Crystal record: CuZrGe (I4/mmm)

CuZrGe was modelled from CuTiGe (I4/mmm; itself a constructed crystal) by replacing Ti by Zr.

We optimised the atoms and lattice with plane-wave r2SCAN, keeping the symmetry. For comparison we relaxed it with PBEsol.

Computing times, on virtual CPUs of a shared AMD EPYC server
Method | k-points | One run
r2SCAN | 11×11×11 | 69 s on 1 CPU
PBEsol | 11×11×11 | 43 s on 1 CPU
r2SCAN+SOC | 11×11×11 | 84 s on 2 CPUs
HSE06 | 9×9×9 | 39 s on 8 CPUs
One run is the wall time to compute the 6-atom cell from scratch, at fixed geometry with those k-points, plus any analysis of its bands, orbitals and charges, which differs between methods.

In a related crystal, the Drude plasma energy (mean over directions) still moved with a finer grid through the Fermi surface. The plasma energy is the unscreened one, from the bands' slopes on the Fermi surface, which was sampled on a fine grid of its own, and not on the k-mesh. It is not the plasmon's energy, which is shifted by transitions between bands. Among metals that have been measured, Drude fits to optical data mostly come within 10% of such values for simple and noble metals. They are up to about 40% lower for transition metals and their compounds, and lower still for strongly correlated ones. The mean over directions is a root mean square. The resistivity is only the part that phonons cause in a perfect, ordered crystal, by the Boltzmann equation with harmonic phonons and no thermal expansion. In tests, half of 74 compounds measured 1.1 to 2 times r2SCAN's value, or 1.2 to 2.1 times PBEsol's, in part from their defects. A quarter measured more, carbides often several times as much, and a few about a third less than was computed. The mean over directions is the inverse of the mean conductivity, and is near a polycrystal's value.

The crystal is tetragonal (I4/mmm). Its primitive cell in extended XYZ format, in Å:
6
Lattice="0 -3.8017 0 -3.8017 0 0 1.9009 -1.9009 -6.7759" pbc="T T T"
Zr -1.901 -1.901 -4.495
Zr 0 -3.802 -2.281
Cu 0 -1.901 0
Cu -1.901 0 0
Ge -1.901 -1.901 -1.701
Ge 0 -3.802 -5.075

Method | Formation energy (eV/atom) | Volume per atom (Å³) | Resistivity from phonons at 300 K (mean over directions), in μΩ cm | Drude plasma energy (mean over directions), in eV
r2SCAN | −0.649 | 16.32 | 13.4 | 4.10
PBEsol | −0.668 | 15.95 | 13.2 | 4.03

It has no band gap in r2SCAN. It has none in HSE06 either.

At 0 K, r2SCAN finds no imaginary vibration in a supercell of 384 atoms.